Relaxed surfaces of TiSnF6 (P1)

Miller indices refer to the conventional cell with roughly a = 4.8 Å, b = 4.8 Å, c = 5.1 Å, alpha = 99.0°, beta = 99.9°, gamma = 94.8°. A slab's termination, or an adsorbate's site, needn't be the most stable one. Unless it was free, the lattice is the bulk crystal's, which may come from another functional.

A (-112) slab (36 F, 6 Sn and 6 Ti atoms), relaxed in r2SCAN with the first 19 atoms held:
48
Lattice="6.5365 0 0 -1.3379 8.5703 0 0 0 27.0498" pbc="T T F"
F 3.093 3.07 11.452
F 4.624 6.176 11.474
F 0.24 7.666 11.491
F 1.847 5.688 11.626
Ti -0.038 5.788 11.712
F -0.332 4.017 11.889
F 3.248 8.471 11.865
Sn 1.101 1.247 12.231
F 2.674 0.5 13.535
F -0.195 5.964 13.514
F 4.826 1.99 13.553
F 6.434 0.013 13.688
Ti 4.549 0.112 13.773
F 1.298 2.795 13.927
F 2.916 6.911 13.951
Sn 4.35 4.141 14.292
F 4.392 0.288 15.576
F 5.922 3.394 15.597
F 1.539 4.884 15.615
F 4.422 8.543 6.123
F 0.483 8.038 7.387
F 0.246 1.752 7.633
Ti -1.215 8.399 7.627
F 3.505 2.828 7.818
F 4.708 6.69 7.875
Sn -0.279 3.844 8.184
F 6.133 0.059 9.398
F 1.38 3.284 9.44
F 3.527 4.787 9.485
Ti 3.246 2.874 9.615
F 5.181 2.803 9.712
F 2.909 1.109 9.781
F -0.023 5.547 9.812
Sn 3.086 6.89 10.088
F 3.15 2.809 15.785
Ti 1.25 2.981 15.852
F 0.831 1.229 16.041
F 4.473 5.573 16.105
Sn 0.928 6.875 16.45
Sn 4.839 1.045 17.644
F 1.187 3.232 17.608
F 4.486 7.752 17.59
F 2.479 6.043 17.754
F 3.086 0.019 17.865
Ti 4.336 5.774 18.042
F -0.281 5.881 17.962
F 4.26 4.023 18.278
F 4.273 6.265 19.732

A (1-11) slab (30 F, 5 Sn and 5 Ti atoms), relaxed in r2SCAN with the first 15 atoms held:
40
Lattice="6.4985 0 0 -2.001 6.2227 0 0 0 28.2915" pbc="T T F"
F 1.282 1.776 11.804
F 4.607 5.682 11.883
Ti 5.949 1.227 11.98
F 4.182 0.824 12.124
F -0.904 3.083 12.373
F 2.701 3.946 13.063
Sn -0.156 4.975 13.144
F -0.288 1.019 13.862
F 3.589 1.942 14.739
F 4.761 4.259 14.66
Ti 2.93 3.71 14.837
F 1.162 3.307 14.98
F 2.575 5.566 15.229
F 1.683 0.206 15.919
Sn 5.324 1.235 16
F 1.283 5.76 7.417
Sn 5.393 0.769 8.07
F 3.935 2.116 8.437
F -0.985 4.706 8.557
F 1.375 3.357 8.744
Ti 0.681 5.095 9.037
F 2.594 5.616 9.473
F 2.189 0.597 9.654
F 5.903 1.528 10.089
Sn 2.803 2.652 10.493
F 0.694 4.532 10.806
F 3.255 3.54 16.618
F 3.779 0.609 17.413
F 0.5 4.458 17.434
Ti -0.077 6.188 17.746
F -1.897 5.976 17.827
F 1.608 1.877 18.064
F 5.085 2.949 18.796
Sn 2.136 3.66 19.114
F 0.283 5.899 19.488
F 3.334 2.202 20.403
F 0.584 2.819 20.359
Ti 5.219 2.327 20.488
F 5.514 0.614 20.707
F 5.095 3.312 21.932

A (1-10) slab (24 F, 4 Sn and 4 Ti atoms), relaxed in r2SCAN with the first 12 atoms held:
32
Lattice="5.1408 0 0 1.6512 6.3246 0 0 0 28.1607" pbc="T T F"
F 6.171 4.578 12.142
Ti 4.981 0.081 12.272
Sn 2.563 2.933 12.35
F 0.715 1.79 12.46
F 3.67 0.585 13.426
F 2.614 5.825 13.706
F 4.697 3.857 14.455
F 1.99 2.879 14.582
F 5.262 1.457 15.694
Ti 5.724 3.285 15.824
Sn 3.306 6.137 15.903
F 1.457 4.995 16.013
F 4.983 4.22 7.421
F 2.102 2.665 7.5
F 5.063 1.735 8.626
Ti 0.855 3.256 8.596
F 1.947 4.918 8.843
Sn 3.819 5.923 9.005
F 4.663 4.176 9.867
F 1.776 2.719 10.214
F 3.947 0.6 10.884
F 2.956 5.997 11.093
F 4.418 3.759 17.006
F 1.772 2.701 17.229
F 2.634 6.139 18.06
F 3.843 1.2 18.244
Sn 2.841 2.83 19.191
F 5.717 5.021 19.264
Ti 5.006 0.185 19.584
F 1.02 1.814 19.651
F 3.843 1.084 20.689
F 2.558 5.761 20.792
